Relaxed structures from a DFT study of these cases:
- Sn on In's site with added H near the interface of amorphous HfO2 on amorphous In3GaZn2O8
- Sn on In's site near the interface of amorphous HfO2 on amorphous In3GaZn2O8

They can include metastable forms and reference structures, such as a clean host or a free molecule. Learned potentials proposed many of the starting structures, and made any amorphous part.

A periodic cell (Ga10HHf40In29O160SnZn20), relaxed in r2SCAN:
261
Lattice="11 0 0 0 11 0 0 0 26.6804" pbc="T T T"
In 1.724 9.259 0.248
O 4.362 5.751 0.317
O 5.069 0.019 0.5
Ga 0.844 4.088 0.727
O 3.472 8.27 0.707
In 9.628 1.842 0.922
O 10.509 5.394 0.888
Zn 5.046 1.878 1.084
O 0.408 7.786 1.114
O 7.007 5.311 1.402
Zn 6.902 7.393 1.409
O 7.413 9.662 1.467
O 8.852 7.345 1.577
In 9.611 9.392 1.764
O 0.597 2.621 1.902
In 4.849 9.519 1.937
O 0.696 10.215 1.881
In 1.876 0.956 1.993
O 1.946 5.067 1.952
In 3.645 6.521 2.084
Zn 7.217 0.429 2.255
In 8.884 5.258 2.31
O 9.243 0.409 2.431
O 3.572 2.151 2.442
O 6.445 2.294 2.442
Zn 5.913 4.131 2.417
Ga 0.727 6.455 2.393
O 9.157 3.198 2.713
O 5.372 7.622 2.734
O 3.116 10.407 2.933
Zn 3.025 3.814 3.268
O 2.106 7.34 3.291
O 4.592 5.033 3.433
O 5.754 10.731 3.504
O 10.499 5.916 3.642
In 1.513 9.247 3.679
Zn 4.202 0.847 3.877
Zn 7.749 2.47 3.9
O 10.247 9.086 3.862
In 0.002 3.368 3.959
O 0.716 1.253 4.234
O 7.878 5.618 4.205
In 9.936 0.137 4.458
In 5.732 6.59 4.626
In 9.201 7.374 4.604
O 1.844 3.979 4.747
O 7.986 0.703 4.834
O 7.251 8.098 4.828
In 6.587 9.942 5.258
O 3.526 1.286 5.569
O 6.987 3.112 5.592
O 9.754 3.635 5.581
O 3.799 6.942 5.654
O 1.806 9.365 5.742
Ga 8.045 4.642 5.818
In 1.551 1.011 6.214
In 2.557 5.301 6.184
O 6.285 5.519 6.308
O 4.736 9.687 6.376
O 10.604 0.011 6.461
O 9.863 7.841 6.509
Ga 3.302 8.493 6.512
In 7.605 1.444 6.813
Zn 5.436 3.591 6.84
Zn 0.227 9.134 6.921
Ga 4.297 0.385 7.036
O 7.43 10.381 7.104
O 5.591 1.614 7.431
O 0.952 5.508 7.445
O 3.77 4.278 7.467
O 8.77 5.196 7.467
In 10.579 3.914 7.595
O 2.708 0.236 7.931
O 0.83 2.196 7.862
Ga 9.097 6.956 7.888
O 9.025 2.309 7.987
Zn 6.198 6.074 8.107
O 2.717 8.075 8.214
In 10.238 0.582 8.501
O 6.232 4.12 8.73
O 7.477 7.481 8.654
O 0.37 9.736 8.799
In 6.955 9.555 8.942
Zn 1.38 6.719 8.954
Zn 2.091 1.899 9.323
O 10.341 6.995 9.255
Zn 5.53 1.469 9.468
In 4.204 4.461 9.537
In 2.45 9.745 9.51
O 8.901 10.08 9.533
O 5.147 10.542 9.453
In 8.009 3.507 9.575
O 10.032 4.201 9.792
O 5.195 6.409 9.795
O 3.939 2.437 9.852
O 7.323 1.61 10.02
O 2.556 5.696 10.234
Ga 10.34 8.796 10.187
O 10.399 1.238 10.451
O 2.233 0.451 10.723
Ga 9.775 5.879 10.775
O 1.147 8.093 10.76
In 6.937 6.978 10.95
O 7.96 5.126 11.127
In 3.719 7.176 11.138
O 6.603 9.019 11.061
In 8.569 0.487 11.229
O 1.653 3.023 11.16
O 9.018 7.564 11.282
O 3.626 9.165 11.251
Ga 5.179 10.163 11.4
In 10.626 2.991 11.573
Zn 0.715 0.21 11.843
O 10.264 9.867 11.811
In 3.469 1.922 11.904
O 4.005 4.117 12.063
In 1.983 4.846 12.13
O 5.322 0.879 12.189
O 10.823 5.241 12.183
O 8.711 2.501 12.399
O 5.36 6.748 12.526
Sn 1.332 8.637 12.831
Zn 8.052 4.243 12.921
In 8.971 8.791 13.029
O 7.799 10.641 12.951
O 0 1.43 13.142
Ga 4.973 5.081 13.25
O 2.498 6.744 13.186
O 5.063 9.831 13.641
O 2.664 1.116 13.673
O 6.394 4.113 13.806
O 10.717 7.617 13.754
O 1.188 4.003 13.99
Zn 5.803 8.075 13.956
Hf 6.265 0.4 14.14
Zn 9.267 1.581 14.088
O 7.649 7.685 14.061
Zn 3.252 10.365 14.302
O 9.159 4.789 14.439
Hf 10.979 5.707 14.372
Hf 1.162 2.084 14.706
O 4.299 5.287 14.978
O 2.229 8.732 14.997
O 5.214 1.965 15.118
O 8.064 0.646 15.237
Hf 3.169 6.991 15.418
O 10.32 2.506 15.546
Zn 8.258 6.711 15.541
O 0.542 0.022 15.645
O 4.944 7.953 15.713
Hf 5.811 3.921 15.78
O 1.489 5.963 15.859
H 10.647 0.124 16.012
O 2.453 2.396 16.25
O 5.927 10.76 16.159
O 10.026 6.04 16.284
O 3.172 10.744 16.312
O 7.497 2.888 16.408
Hf 9.25 3.971 16.439
O 6.949 5.479 16.411
Hf 4.371 1.233 16.846
Hf 1.553 9.626 16.828
O 7.688 7.972 17.035
Hf 7.824 0.952 17.211
Hf 5.86 8.962 17.204
O 4.636 3.455 17.361
O 2.619 7.793 17.437
O 10.892 8.31 17.428
O 0.158 4.114 17.572
O 9.534 10.708 17.571
Hf 0.655 6.399 17.695
Hf 2.064 3.321 17.935
O 9.265 2.08 18.235
O 8.661 4.685 18.24
O 5.987 1.306 18.278
Hf 9.082 8.836 18.313
Hf 7.096 6.058 18.368
O 5.387 7.415 18.473
O 4.542 9.914 18.539
O 7.287 10.063 18.512
O 1.369 10.639 18.574
O 3.396 1.886 18.692
O 2.198 5.192 18.735
O 0.913 2.129 19.109
Hf 10.504 0.573 19.228
Hf 5.271 3.009 19.439
Hf 10.072 3.672 19.428
O 6.027 4.821 19.359
Hf 3.669 8.15 19.409
O 10.706 5.87 19.521
O 8.401 7.221 19.484
O 1.521 7.731 19.801
O 10.035 9.536 19.977
Hf 5.961 10.737 20.027
Hf 2.54 0.673 20.109
O 6.859 2.426 20.496
O 4.561 1.051 20.731
O 9.846 1.938 20.696
O 8.752 4.498 20.743
Hf 1.554 5.784 20.659
O 3.668 6.566 20.662
O 2.771 9.715 20.771
O 5.148 9.072 20.936
O 0.664 0.201 21.024
O 0.516 3.984 21.031
O 4.319 3.697 21.137
Hf 9.319 6.351 21.145
Hf 0.734 9.094 21.199
O 7.384 10.691 21.384
O 2.325 1.941 21.721
O 0.116 6.976 21.901
Hf 7.509 3.48 21.983
Hf 0.337 2.144 22.079
O 8.044 7.616 22.082
Hf 4.428 5.494 22.227
O 6.439 5.205 22.377
O 2.285 5.641 22.545
Hf 4.173 2.157 22.648
Hf 3.937 9.151 22.594
Hf 8.225 9.53 22.654
O 1.983 8.571 22.828
O 10.239 9.401 22.787
O 4.212 0.048 23.114
O 8.879 5.378 23.087
O 6.211 2.365 23.249
O 8.923 2.613 23.262
O 4.824 7.371 23.278
O 4.054 4.053 23.624
O 0.628 0.671 23.723
O 0.459 3.251 23.81
Hf 7.276 6.594 23.797
Hf 1.363 6.876 23.823
O 8.634 10.923 24.238
O 7.286 8.655 24.256
Hf 9.748 4.202 24.528
O 3.229 1.844 24.558
Hf 7.546 1.701 24.665
Hf 10.522 10.252 24.68
O 6.147 0.191 24.909
O 10.944 5.909 24.9
O 3.761 9.208 24.851
O 5.77 5.788 24.985
O 2.814 6.308 25.052
O 0.591 8.504 25.231
Hf 4.139 0.129 25.257
Hf 1.195 1.892 25.267
O 8.069 3.505 25.484
O 8.408 6.276 25.491
Hf 3.873 4.319 25.593
Hf 4.501 7.383 25.574
Hf 7.29 9.895 26.066
O 10.854 0.568 26.191
O 10.62 3.124 26.186
O 9.296 9.152 26.206
O 2.186 3.509 26.28
Zn 6.776 4.679 26.285
Hf 10.039 7.112 26.342
O 5.299 3.152 26.355
O 2.393 0.317 26.504
O 6.046 8.296 26.547
O 7.941 0.958 26.619

A periodic cell (Ga10HHf40In29O160SnZn20, charge +2), relaxed in r2SCAN:
261
Lattice="11 0 0 0 11 0 0 0 26.6804" pbc="T T T"
O 4.345 5.715 0.333
In 1.728 9.232 0.274
O 5.077 10.982 0.527
Ga 0.835 4.06 0.749
O 3.475 8.237 0.742
O 10.515 5.377 0.923
In 9.629 1.805 0.954
Zn 5.073 1.859 1.055
O 0.413 7.76 1.139
O 6.98 5.276 1.445
Zn 6.911 7.378 1.435
O 7.431 9.621 1.489
O 8.86 7.319 1.613
In 9.629 9.371 1.807
O 0.574 2.59 1.922
O 0.716 10.176 1.936
In 1.876 0.922 1.987
O 1.935 5.011 2.017
In 4.86 9.476 1.967
In 3.658 6.474 2.112
Zn 7.22 0.389 2.254
In 8.872 5.237 2.321
O 3.559 2.139 2.378
Ga 0.73 6.428 2.414
O 9.236 0.384 2.502
Zn 5.91 4.088 2.477
O 6.372 2.228 2.551
O 9.112 3.171 2.757
O 5.385 7.578 2.784
O 3.139 10.39 2.97
Zn 3.001 3.753 3.281
O 2.121 7.288 3.329
O 4.571 4.984 3.501
O 5.807 10.661 3.559
O 10.518 5.852 3.679
Zn 4.308 0.878 3.761
In 1.577 9.208 3.753
In 10.953 3.385 3.949
O 10.295 9.056 3.917
Zn 7.745 2.364 3.959
O 7.89 5.6 4.227
O 0.667 1.27 4.256
In 9.966 0.088 4.538
In 5.779 6.544 4.658
In 9.255 7.34 4.665
O 1.847 3.776 4.839
O 7.294 8.042 4.949
O 8.027 0.636 4.976
In 6.645 9.899 5.336
O 3.537 1.378 5.412
O 9.768 3.623 5.642
O 7.042 3.042 5.666
Ga 8.067 4.611 5.824
O 3.875 6.854 5.776
O 1.878 9.135 5.837
In 2.63 5.194 6.145
In 1.564 1.396 6.165
O 6.301 5.436 6.344
O 4.744 9.675 6.399
O 9.912 7.961 6.548
O 10.738 0.065 6.56
Ga 3.396 8.401 6.614
Ga 4.245 0.418 6.806
Zn 5.474 3.545 6.824
In 7.62 1.397 6.957
Zn 0.323 9.198 6.98
O 7.447 10.324 7.237
O 0.984 5.51 7.342
O 5.554 1.529 7.423
O 8.786 5.34 7.425
O 3.784 4.147 7.481
In 10.519 3.984 7.642
O 2.703 0.395 7.794
O 0.841 2.325 7.933
Ga 9.149 7.081 7.913
O 9.054 2.292 8.106
Zn 6.508 6.006 8.131
O 2.933 8.07 8.471
In 10.363 0.598 8.57
O 6.352 4.024 8.769
Zn 1.455 6.626 8.803
O 7.576 7.566 8.784
O 0.548 9.673 8.955
In 7.016 9.703 9.129
O 10.44 7.014 9.267
Zn 5.378 1.288 9.412
Zn 2.108 2.088 9.374
In 2.663 10.017 9.387
In 4.348 4.446 9.502
O 7.239 1.096 9.732
In 7.997 3.303 9.75
O 5.36 6.37 9.724
O 4.829 10.366 9.675
O 10.005 4.232 9.783
O 9.065 10.043 9.758
O 3.99 2.459 9.897
O 2.666 5.675 10.16
Ga 10.417 8.791 10.25
O 10.442 1.215 10.526
In 3.821 7.355 10.631
O 2.314 0.54 10.723
Ga 9.725 5.885 10.726
In 6.989 7.072 11.046
O 1.145 7.639 10.981
O 6.5 9.069 11.125
O 1.642 3.025 11.166
O 7.976 5.274 11.173
H 0.768 6.77 11.218
In 8.542 0.588 11.279
O 9.168 7.695 11.328
In 10.608 3.067 11.617
O 3.273 9.076 11.623
Ga 5.027 10.123 11.629
O 8.486 2.706 11.759
Zn 0.798 0.446 11.87
In 3.577 1.965 11.946
O 4.071 4.103 12.076
In 2.092 4.825 12.09
O 10.929 5.358 12.084
O 0.002 9.657 12.078
O 5.411 0.895 12.236
O 5.245 6.835 12.442
Zn 8.079 4.235 12.921
Sn 1.449 8.403 12.87
O 8.094 10.64 13.033
In 9.161 8.797 13.13
O 10.78 1.519 13.153
Ga 4.997 5.174 13.22
O 2.28 6.564 13.377
O 2.579 1.01 13.54
O 5.149 9.846 13.608
O 6.409 4.181 13.771
O 1.199 3.924 13.899
O 10.802 7.631 13.866
O 7.698 7.63 13.963
Zn 5.837 8.039 13.953
Hf 6.339 0.429 14.229
O 9.31 4.616 14.344
Hf 0.082 5.647 14.364
Zn 3.407 10.465 14.411
O 2.305 8.829 14.628
Zn 9.771 0.719 14.723
Hf 1.162 2.044 14.702
O 4.308 5.336 14.957
O 5.215 1.959 15.061
O 8.045 0.469 15.392
Hf 3.136 6.988 15.396
O 0.477 10.936 15.355
Zn 8.276 6.756 15.55
O 10.425 2.426 15.682
O 4.898 7.992 15.653
Hf 5.832 3.935 15.752
O 1.516 5.861 15.897
O 5.771 10.749 16.104
O 2.455 2.429 16.206
O 10.027 6.02 16.19
O 7.508 2.858 16.339
O 3.069 10.776 16.318
Hf 9.281 3.928 16.396
O 6.946 5.498 16.355
Hf 1.327 9.779 16.735
Hf 4.33 1.258 16.843
O 7.649 7.991 17.015
O 2.463 7.884 17.238
Hf 5.806 8.961 17.197
Hf 7.807 0.988 17.332
O 4.667 3.435 17.313
O 10.785 8.329 17.384
O 0.122 4.151 17.579
Hf 0.639 6.459 17.682
O 9.491 10.737 17.658
Hf 2.003 3.358 17.908
O 8.642 4.709 18.172
O 5.942 1.309 18.275
O 9.217 2.125 18.273
Hf 7.082 6.053 18.34
Hf 9.027 8.857 18.342
O 5.299 7.411 18.408
O 4.498 9.929 18.519
O 7.219 10.076 18.492
O 1.273 10.714 18.494
O 3.353 1.919 18.665
O 2.182 5.211 18.721
O 0.875 2.179 19.119
Hf 10.465 0.608 19.262
O 5.988 4.837 19.322
Hf 5.239 3.029 19.439
Hf 10.045 3.723 19.434
Hf 3.629 8.184 19.414
O 10.677 5.907 19.5
O 8.339 7.231 19.483
O 1.503 7.75 19.73
O 10.011 9.524 19.997
Hf 5.899 10.728 20.036
Hf 2.496 0.712 20.102
O 6.823 2.436 20.489
O 4.512 1.055 20.719
O 9.809 1.99 20.723
O 8.683 4.541 20.702
Hf 1.53 5.808 20.653
O 3.634 6.597 20.666
O 2.712 9.745 20.744
O 5.072 9.053 20.9
O 0.627 0.221 21.017
O 0.473 4.029 21.041
O 4.295 3.705 21.134
Hf 9.291 6.373 21.146
Hf 0.702 9.102 21.201
O 7.326 10.653 21.386
O 2.296 1.957 21.723
O 0.107 7.005 21.874
Hf 7.506 3.474 21.986
Hf 0.31 2.174 22.1
O 8.024 7.624 22.099
Hf 4.408 5.5 22.224
O 6.422 5.191 22.392
O 2.265 5.648 22.54
Hf 3.905 9.14 22.608
Hf 4.155 2.159 22.657
Hf 8.202 9.536 22.683
O 1.964 8.574 22.826
O 10.219 9.411 22.8
O 4.195 0.04 23.119
O 8.876 5.372 23.077
O 6.199 2.356 23.246
O 8.904 2.617 23.287
O 4.811 7.372 23.276
O 4.037 4.054 23.622
O 0.597 0.68 23.734
O 0.445 3.263 23.83
Hf 7.27 6.579 23.809
Hf 1.357 6.871 23.837
O 7.28 8.64 24.285
O 8.616 10.921 24.275
O 3.22 1.841 24.57
Hf 9.724 4.21 24.556
Hf 7.519 1.707 24.691
Hf 10.511 10.247 24.702
O 6.135 0.184 24.933
O 10.94 5.909 24.914
O 3.754 9.193 24.864
O 5.764 5.788 25.003
O 2.809 6.299 25.058
Hf 4.13 0.116 25.268
Hf 1.178 1.889 25.277
O 0.589 8.498 25.25
O 8.052 3.501 25.51
O 8.416 6.241 25.504
Hf 3.865 4.293 25.596
Hf 4.493 7.368 25.596
Hf 7.282 9.878 26.09
O 10.854 0.552 26.221
O 10.602 3.109 26.206
O 9.294 9.136 26.233
O 5.311 3.123 26.331
O 2.176 3.499 26.297
Zn 6.76 4.679 26.311
Hf 10.039 7.105 26.36
O 2.392 0.293 26.52
O 6.04 8.276 26.58
O 7.917 0.95 26.669

A periodic cell (Ga10HHf40In29O160SnZn20, charge +2), relaxed in r2SCAN:
261
Lattice="11 0 0 0 11 0 0 0 26.6804" pbc="T T T"
O 4.345 5.729 0.332
In 1.73 9.25 0.279
O 5.077 10.996 0.535
O 3.476 8.249 0.741
Ga 0.836 4.072 0.754
O 10.515 5.387 0.919
In 9.63 1.818 0.959
Zn 5.063 1.872 1.067
O 0.414 7.772 1.14
O 6.985 5.288 1.441
Zn 6.913 7.391 1.438
O 7.436 9.631 1.486
O 8.862 7.328 1.615
In 9.631 9.38 1.809
O 0.567 2.606 1.923
O 0.716 10.19 1.937
In 1.869 0.941 2.015
O 1.937 5.019 2.024
In 4.858 9.486 1.973
In 3.659 6.482 2.115
Zn 7.221 0.399 2.253
In 8.874 5.243 2.322
O 3.555 2.159 2.39
Ga 0.735 6.441 2.416
O 9.236 0.393 2.499
Zn 5.917 4.096 2.471
O 6.374 2.237 2.555
O 9.112 3.179 2.768
O 5.385 7.587 2.779
O 3.141 10.404 2.971
Zn 3.007 3.77 3.313
O 2.125 7.304 3.324
O 4.581 4.994 3.493
O 5.814 10.671 3.555
O 10.522 5.859 3.676
Zn 4.318 0.889 3.762
In 1.577 9.22 3.751
O 10.296 9.067 3.916
Zn 7.742 2.369 3.969
In 10.96 3.41 3.958
O 0.683 1.286 4.241
O 7.898 5.598 4.232
In 9.972 0.109 4.53
In 5.78 6.546 4.656
In 9.25 7.348 4.655
O 1.849 3.802 4.866
O 7.29 8.047 4.929
O 8.032 0.647 4.98
In 6.661 9.909 5.335
O 3.543 1.399 5.407
O 7.062 3.039 5.685
O 9.79 3.645 5.658
Ga 8.078 4.611 5.833
O 3.879 6.854 5.772
O 1.882 9.147 5.829
In 1.569 1.411 6.161
In 2.629 5.209 6.203
O 6.301 5.432 6.336
O 4.75 9.69 6.367
O 10.74 0.086 6.537
O 9.899 7.95 6.54
Ga 3.406 8.413 6.592
Ga 4.253 0.427 6.793
Zn 5.482 3.532 6.821
Zn 0.306 9.201 6.945
In 7.637 1.39 6.983
O 7.483 10.312 7.229
O 5.566 1.519 7.421
O 0.996 5.544 7.402
O 3.802 4.132 7.494
O 8.771 5.326 7.452
In 10.544 4.004 7.66
O 2.72 0.416 7.791
O 0.85 2.329 7.933
Ga 9.12 7.083 7.908
O 9.073 2.303 8.129
Zn 6.492 6.002 8.117
O 2.972 8.092 8.446
In 10.382 0.591 8.568
O 6.362 4.004 8.771
O 7.55 7.573 8.774
Zn 1.38 6.641 8.93
O 0.551 9.708 8.885
In 7.064 9.709 9.137
O 10.383 7.009 9.256
Zn 5.382 1.252 9.412
Zn 2.11 2.074 9.377
In 2.649 10.022 9.365
In 4.37 4.407 9.522
O 7.245 1.02 9.679
In 8.043 3.371 9.738
O 5.379 6.343 9.722
O 4.84 10.319 9.68
O 10.072 4.249 9.81
O 9.119 10.001 9.798
O 3.994 2.419 9.904
O 2.703 5.657 10.114
Ga 10.519 8.748 10.249
O 10.462 1.197 10.534
In 3.807 7.403 10.456
O 2.296 0.509 10.736
Ga 9.807 5.91 10.774
O 1.184 7.761 10.807
In 6.998 7.055 11.028
In 8.541 0.594 11.239
O 1.64 3.016 11.161
O 8.02 5.273 11.164
O 6.575 9.076 11.157
O 9.204 7.672 11.364
In 10.61 3.034 11.636
O 3.378 9.037 11.646
Ga 5.069 10.103 11.631
O 8.476 2.698 11.723
Zn 0.785 0.398 11.893
In 3.558 1.956 11.956
In 2.053 4.868 11.984
O 4.039 4.101 12.056
O 5.399 0.887 12.239
O 10.88 5.282 12.186
O 10.988 9.62 12.184
O 5.287 6.818 12.445
Sn 1.539 8.341 12.672
Zn 8.063 4.217 12.903
O 8.074 10.719 13.027
In 9.075 8.866 13.053
O 10.77 1.49 13.17
Ga 4.988 5.159 13.19
O 2.173 6.499 13.359
O 2.574 0.959 13.536
O 5.184 9.839 13.632
O 6.393 4.153 13.758
O 1.235 3.826 13.906
O 10.736 7.627 14.002
O 7.718 7.683 14.012
Zn 5.833 8.007 13.953
Hf 6.329 0.438 14.231
Hf 0.109 5.456 14.348
O 9.299 4.507 14.354
Zn 3.401 10.398 14.381
O 2.28 8.774 14.501
Zn 9.753 0.708 14.726
Hf 1.172 1.955 14.723
O 4.295 5.336 14.93
H 10.846 8.013 14.888
O 5.185 1.955 15.066
O 8.039 0.433 15.409
Hf 3.103 6.982 15.352
O 0.456 10.887 15.379
Zn 8.28 6.733 15.555
O 4.864 7.987 15.648
O 10.44 2.392 15.71
Hf 5.803 3.933 15.739
O 1.522 5.804 15.88
O 5.773 10.764 16.131
O 2.452 2.389 16.224
O 10.031 5.971 16.157
O 7.477 2.835 16.339
O 6.931 5.487 16.347
O 3.072 10.743 16.289
Hf 9.26 3.875 16.413
Hf 4.321 1.244 16.848
Hf 1.345 9.78 16.779
O 7.635 7.976 17.018
O 2.4 7.877 17.162
Hf 5.791 8.951 17.184
Hf 7.788 0.97 17.337
O 4.65 3.428 17.312
O 10.752 8.31 17.307
O 0.121 4.145 17.584
Hf 0.627 6.428 17.649
O 9.483 10.74 17.678
Hf 2.006 3.353 17.907
O 8.64 4.717 18.167
O 5.932 1.303 18.295
O 9.207 2.137 18.261
Hf 7.079 6.052 18.332
Hf 9.016 8.856 18.337
O 5.29 7.416 18.414
O 4.489 9.93 18.516
O 7.21 10.064 18.491
O 1.272 10.714 18.519
O 3.349 1.917 18.678
O 2.176 5.216 18.709
O 0.871 2.181 19.122
Hf 10.456 0.619 19.272
O 5.979 4.838 19.312
Hf 5.234 3.033 19.444
Hf 10.043 3.732 19.435
O 10.681 5.926 19.487
O 8.331 7.234 19.482
Hf 3.66 8.196 19.464
O 1.534 7.772 19.731
O 10.022 9.51 19.986
Hf 5.893 10.737 20.032
Hf 2.49 0.728 20.125
O 6.822 2.448 20.492
Hf 1.534 5.821 20.643
O 4.51 1.059 20.732
O 9.8 2.003 20.721
O 8.68 4.555 20.697
O 3.644 6.581 20.667
O 2.713 9.769 20.772
O 5.064 9.053 20.908
O 0.612 0.232 21.027
O 0.468 4.042 21.036
O 4.297 3.71 21.142
Hf 9.292 6.386 21.142
Hf 0.704 9.11 21.204
O 7.325 10.653 21.373
O 2.289 1.972 21.739
O 0.111 7.018 21.863
Hf 7.51 3.485 21.987
Hf 0.298 2.188 22.11
O 8.026 7.633 22.098
Hf 4.408 5.506 22.24
O 6.423 5.201 22.394
O 2.26 5.655 22.535
Hf 3.898 9.158 22.634
Hf 4.157 2.169 22.667
Hf 8.202 9.545 22.682
O 1.963 8.583 22.837
O 10.218 9.419 22.799
O 4.197 0.057 23.133
O 8.88 5.381 23.073
O 6.203 2.366 23.248
O 8.915 2.625 23.282
O 4.804 7.384 23.279
O 4.036 4.062 23.631
O 0.595 0.693 23.738
O 0.449 3.278 23.833
Hf 7.275 6.588 23.811
Hf 1.359 6.875 23.838
O 7.28 8.649 24.281
O 8.617 10.93 24.271
O 3.222 1.855 24.58
Hf 9.726 4.222 24.559
Hf 7.525 1.714 24.692
Hf 10.513 10.254 24.704
O 6.137 0.197 24.938
O 10.942 5.919 24.915
O 3.754 9.208 24.87
O 5.766 5.8 25.001
O 2.811 6.306 25.056
Hf 4.131 0.133 25.282
Hf 1.177 1.897 25.285
O 0.591 8.508 25.253
O 8.048 3.514 25.501
O 8.421 6.249 25.501
Hf 3.861 4.302 25.604
Hf 4.494 7.379 25.601
Hf 7.285 9.888 26.09
O 10.853 0.558 26.223
O 10.599 3.117 26.206
O 9.294 9.144 26.23
O 5.308 3.136 26.343
O 2.171 3.512 26.3
Zn 6.758 4.688 26.31
Hf 10.042 7.116 26.363
O 2.391 0.31 26.527
O 6.044 8.286 26.577
O 7.923 0.962 26.667
